Relaxed structures: I4/mmm SnF4(001) on Pnma CsPbBr3(010)

4 cells of SnF4(001) on 1 of CsPbBr3(010), with [010] along [001]; the film is strained by +3.7% and −2.4% in the plane and +0.3% along its normal. The learned potential PET-MAD placed the film on the substrate, for up to three pairs of terminations. DFT then relaxed up to 6 Å on each side of the interface, with the rest of the substrate held and the rest of the film rigid, and the same atoms of each slab alone.

The interface (24 Br, 8 Cs, 80 F, 8 Pb and 20 Sn atoms), relaxed in r2SCAN+rVV10:
140
Lattice="7.9385 0 0 0 8.429 0 0 0 56" pbc="T T F"
Br 1.505 2.503 7.099
Br 2.477 6.724 7.1
Pb 3.928 4.142 7.322
Pb 0.044 8.354 7.322
Br 5.606 1.722 7.881
Br 6.309 5.936 7.887
Br 0.515 0.004 10.148
Cs 7.768 3.653 10.199
Br 3.457 4.221 10.152
Cs 4.153 7.87 10.197
Br 5.476 1.653 12.744
Br 6.432 5.868 12.744
Pb 0 0 13.153
Pb 3.969 4.215 13.153
Br 1.507 2.561 13.561
Br 2.463 6.776 13.561
Cs 3.791 0.582 16.092
Br 4.482 4.184 16.092
Cs 0.179 4.796 16.092
Br 7.426 8.398 16.092
Br 1.507 2.561 18.623
Br 2.463 6.776 18.623
Pb 0 0 19.031
Pb 3.969 4.215 19.031
Br 5.476 1.653 19.439
Br 6.432 5.868 19.439
Br 0.513 0.031 21.97
Cs 7.76 3.633 21.97
Br 3.457 4.245 21.97
Cs 4.148 7.847 21.97
Br 6.402 5.764 24.636
Br 5.442 1.557 24.654
Pb 3.912 4.116 25.03
Pb 7.919 8.326 25.027
Br 1.434 2.495 25.21
Br 2.466 6.714 25.193
Cs 3.891 0.278 27.788
Cs 7.889 4.478 27.787
Br 4.059 4.051 27.894
Br 7.727 8.256 27.886
F 2.132 6.463 29.644
F 6.139 2.236 29.662
F 1.658 2.26 29.651
F 5.586 6.476 29.671
F 3.877 2.168 31.206
F 7.841 6.381 31.209
F 1.877 0.144 31.425
F 1.888 4.355 31.441
F 5.852 4.354 31.449
F 5.858 0.141 31.461
Sn 5.867 2.248 31.528
Sn 1.892 2.256 31.524
Sn 1.889 6.467 31.516
Sn 5.851 6.466 31.538
F 7.851 2.287 31.752
F 3.867 6.497 31.762
F 2.059 2.249 33.402
F 5.699 2.251 33.405
F 1.716 6.465 33.393
F 6.018 6.456 33.414
F 3.868 0.11 33.5
F 7.843 0.169 33.495
F 7.849 4.322 33.498
F 3.868 4.401 33.495
F 1.884 0.149 35.394
Sn 3.869 0.146 35.393
F 5.854 0.149 35.394
Sn 7.838 0.146 35.393
F 3.87 2.253 35.394
F 7.839 2.253 35.394
F 1.884 4.364 35.394
Sn 3.869 4.361 35.393
F 5.854 4.364 35.394
Sn 7.838 4.361 35.393
F 3.87 6.468 35.394
F 7.839 6.468 35.394
F 3.869 0.146 37.292
F 7.838 0.146 37.292
F 1.885 2.253 37.309
F 5.854 2.253 37.309
F 3.869 4.36 37.292
F 7.838 4.36 37.292
F 1.885 6.468 37.309
F 5.854 6.468 37.309
F 1.885 0.146 39.209
F 5.855 0.146 39.209
Sn 1.885 2.253 39.208
F 3.869 2.256 39.209
Sn 5.854 2.253 39.208
F 7.838 2.256 39.209
F 1.885 4.361 39.209
F 5.855 4.361 39.209
Sn 1.885 6.468 39.208
F 3.869 6.471 39.209
Sn 5.854 6.468 39.208
F 7.838 6.471 39.209
F 3.869 0.146 41.124
F 7.838 0.146 41.124
F 1.885 2.253 41.106
F 5.854 2.253 41.106
F 3.869 4.361 41.124
F 7.838 4.361 41.124
F 1.885 6.468 41.106
F 5.854 6.468 41.106
F 1.884 0.149 43.024
Sn 3.869 0.146 43.023
F 5.854 0.149 43.024
Sn 7.838 0.146 43.023
F 3.87 2.253 43.024
F 7.839 2.253 43.024
F 1.884 4.364 43.024
Sn 3.869 4.361 43.023
F 5.854 4.364 43.024
Sn 7.838 4.361 43.023
F 3.87 6.468 43.024
F 7.839 6.468 43.024
F 3.869 0.149 44.912
F 7.838 0.149 44.912
F 3.869 4.364 44.912
F 7.838 4.364 44.912
F 1.882 2.253 45.061
F 5.851 2.253 45.061
F 1.882 6.468 45.061
F 5.851 6.468 45.061
Sn 1.883 2.241 46.95
Sn 5.852 2.241 46.95
F 3.867 2.253 46.944
F 7.836 2.253 46.944
Sn 1.883 6.455 46.95
F 3.867 6.468 46.944
Sn 5.852 6.455 46.95
F 7.836 6.468 46.944
F 1.886 0.139 46.977
F 5.855 0.139 46.977
F 1.886 4.353 46.977
F 5.855 4.353 46.977
F 1.875 2.244 48.826
F 5.844 2.244 48.826
F 1.875 6.458 48.826
F 5.844 6.458 48.826

The strained slab of I4/mmm SnF4(001) alone (80 F and 20 Sn atoms), relaxed in r2SCAN+rVV10:
100
Lattice="7.9385 0 0 0 8.429 0 0 0 33.6" pbc="T T F"
F 1.63 2.252 7.215
F 6.088 2.254 7.215
F 2.118 6.468 7.215
F 5.6 6.468 7.215
F 3.859 2.236 8.797
F 7.829 6.45 8.797
F 1.864 0.144 9.043
F 5.856 0.145 9.042
F 1.886 4.359 9.042
F 5.833 4.359 9.043
Sn 1.87 2.25 9.07
Sn 5.849 2.251 9.07
Sn 1.88 6.465 9.069
Sn 5.839 6.465 9.07
F 7.829 2.266 9.333
F 3.859 6.48 9.333
F 2.052 2.255 10.947
F 5.667 2.256 10.947
F 1.698 6.47 10.946
F 6.023 6.471 10.947
F 3.861 0.108 11.116
F 7.83 0.196 11.115
F 7.83 4.324 11.115
F 3.861 4.411 11.115
F 1.877 0.156 13.001
Sn 3.861 0.153 13.001
F 5.846 0.156 13.001
Sn 7.831 0.153 13.001
F 3.862 2.261 13.002
F 7.832 2.261 13.002
F 1.877 4.371 13.001
Sn 3.861 4.368 13.001
F 5.846 4.371 13.001
Sn 7.831 4.368 13.001
F 3.862 6.475 13.002
F 7.832 6.475 13.002
F 3.861 0.153 14.899
F 7.831 0.153 14.899
F 1.877 2.26 14.917
F 5.846 2.26 14.917
F 3.861 4.367 14.899
F 7.831 4.367 14.899
F 1.877 6.475 14.917
F 5.846 6.475 14.917
F 1.878 0.153 16.816
F 5.847 0.153 16.816
Sn 1.877 2.26 16.815
F 3.861 2.264 16.816
Sn 5.846 2.26 16.815
F 7.83 2.264 16.816
F 1.878 4.368 16.816
F 5.847 4.368 16.816
Sn 1.877 6.475 16.815
F 3.861 6.478 16.816
Sn 5.846 6.475 16.815
F 7.83 6.478 16.816
F 3.861 0.153 18.732
F 7.831 0.153 18.732
F 1.877 2.26 18.714
F 5.846 2.26 18.714
F 3.861 4.368 18.732
F 7.831 4.368 18.732
F 1.877 6.475 18.714
F 5.846 6.475 18.714
F 1.877 0.156 20.631
Sn 3.861 0.153 20.63
F 5.846 0.156 20.631
Sn 7.831 0.153 20.63
F 3.862 2.261 20.631
F 7.832 2.261 20.631
F 1.877 4.371 20.631
Sn 3.861 4.368 20.63
F 5.846 4.371 20.631
Sn 7.831 4.368 20.63
F 3.862 6.475 20.631
F 7.832 6.475 20.631
F 3.861 0.156 22.52
F 7.83 0.156 22.52
F 3.861 4.371 22.52
F 7.83 4.371 22.52
F 1.874 2.26 22.669
F 5.844 2.26 22.669
F 1.874 6.475 22.669
F 5.844 6.475 22.669
F 1.878 0.146 24.585
F 5.847 0.146 24.585
Sn 1.875 2.248 24.557
Sn 5.844 2.248 24.557
F 3.859 2.26 24.551
F 7.829 2.26 24.551
F 1.878 4.361 24.585
F 5.847 4.361 24.585
Sn 1.875 6.463 24.557
F 3.859 6.475 24.551
Sn 5.844 6.463 24.557
F 7.829 6.475 24.551
F 1.867 2.251 26.433
F 5.837 2.251 26.433
F 1.867 6.465 26.433
F 5.837 6.465 26.433

The interface (24 Br, 8 Cs, 80 F, 8 Pb and 20 Sn atoms), relaxed in r2SCAN+rVV10:
140
Lattice="7.9385 0 0 0 8.429 0 0 0 56" pbc="T T F"
Br 0.334 0.029 6.846
Br 3.622 4.257 6.851
Cs 7.91 3.66 7.133
Cs 4.011 7.874 7.133
Br 5.485 1.664 9.453
Br 6.424 5.88 9.455
Pb 3.96 4.213 9.774
Pb 0.011 8.424 9.77
Br 1.503 2.573 10.243
Br 2.468 6.785 10.242
Cs 3.791 0.582 12.805
Br 4.482 4.184 12.805
Cs 0.179 4.796 12.805
Br 7.426 8.398 12.805
Br 1.507 2.561 15.336
Br 2.463 6.776 15.336
Pb 0 0 15.744
Pb 3.969 4.215 15.744
Br 5.476 1.653 16.152
Br 6.432 5.868 16.152
Br 0.513 0.031 18.683
Cs 7.76 3.633 18.683
Br 3.457 4.245 18.683
Cs 4.148 7.847 18.683
Br 5.476 1.653 21.214
Br 6.432 5.868 21.214
Pb 0 0 21.622
Pb 3.969 4.215 21.622
Br 1.507 2.561 22.031
Br 2.463 6.776 22.031
Br 7.659 0.011 24.573
Br 4.255 4.256 24.573
Cs 3.987 0.295 24.713
Cs 7.931 4.531 24.71
Br 1.903 2.301 26.918
Br 2.074 6.518 26.947
Br 5.948 2.215 27.294
Br 5.969 6.426 27.316
Pb 0.018 0.12 27.485
Pb 3.956 4.33 27.484
F 1.66 0.13 29.923
F 6.305 0.125 29.941
F 2.307 4.339 29.923
F 5.6 4.329 29.94
F 3.973 0.125 31.429
F 7.933 4.338 31.43
F 1.984 2.232 31.721
F 5.954 2.229 31.738
F 1.984 6.447 31.72
F 5.952 6.443 31.733
Sn 1.985 0.125 31.782
Sn 5.962 0.122 31.791
Sn 1.982 4.34 31.782
Sn 5.944 4.336 31.79
F 0.007 0.12 32.073
F 3.961 4.337 32.073
F 2.191 0.124 33.655
F 5.755 0.121 33.664
F 1.776 4.339 33.655
F 6.15 4.338 33.663
F 0 2.188 33.77
F 3.968 2.27 33.77
F 3.968 6.402 33.77
F 7.937 6.484 33.77
F 0 0.121 35.663
F 3.969 0.121 35.663
F 1.983 2.231 35.663
Sn 3.968 2.228 35.662
F 5.952 2.231 35.663
Sn 7.937 2.228 35.662
F 0 4.336 35.663
F 3.969 4.336 35.663
F 1.983 6.446 35.663
Sn 3.968 6.443 35.662
F 5.952 6.446 35.663
Sn 7.937 6.443 35.662
F 1.983 0.121 37.578
F 5.953 0.121 37.578
F 3.968 2.228 37.56
F 7.937 2.228 37.56
F 1.983 4.335 37.578
F 5.953 4.335 37.578
F 3.968 6.443 37.56
F 7.937 6.443 37.56
Sn 1.983 0.121 39.477
F 3.968 0.124 39.477
Sn 5.953 0.121 39.477
F 7.937 0.124 39.477
F 1.984 2.228 39.478
F 5.954 2.228 39.478
Sn 1.983 4.335 39.477
F 3.968 4.339 39.477
Sn 5.953 4.335 39.477
F 7.937 4.339 39.477
F 1.984 6.443 39.478
F 5.954 6.443 39.478
F 1.983 0.121 41.375
F 5.953 0.121 41.375
F 3.968 2.228 41.393
F 7.937 2.228 41.393
F 1.983 4.335 41.375
F 5.953 4.335 41.375
F 3.968 6.443 41.393
F 7.937 6.443 41.393
F 0 0.121 43.293
F 3.969 0.121 43.293
F 1.983 2.231 43.292
Sn 3.968 2.228 43.292
F 5.952 2.231 43.292
Sn 7.937 2.228 43.292
F 0 4.336 43.293
F 3.969 4.336 43.293
F 1.983 6.446 43.292
Sn 3.968 6.443 43.292
F 5.952 6.446 43.292
Sn 7.937 6.443 43.292
F 3.968 2.231 45.181
F 7.937 2.231 45.181
F 3.968 6.446 45.181
F 7.937 6.446 45.181
F 1.981 0.121 45.33
F 5.95 0.121 45.33
F 1.981 4.336 45.33
F 5.95 4.336 45.33
Sn 1.981 0.109 47.219
F 3.966 0.121 47.212
Sn 5.951 0.109 47.219
F 7.935 0.121 47.212
F 1.984 2.221 47.246
F 5.954 2.221 47.246
Sn 1.981 4.323 47.219
F 3.966 4.336 47.212
Sn 5.951 4.323 47.219
F 7.935 4.336 47.212
F 1.984 6.436 47.246
F 5.954 6.436 47.246
F 1.974 0.111 49.095
F 5.943 0.111 49.095
F 1.974 4.326 49.095
F 5.943 4.326 49.095
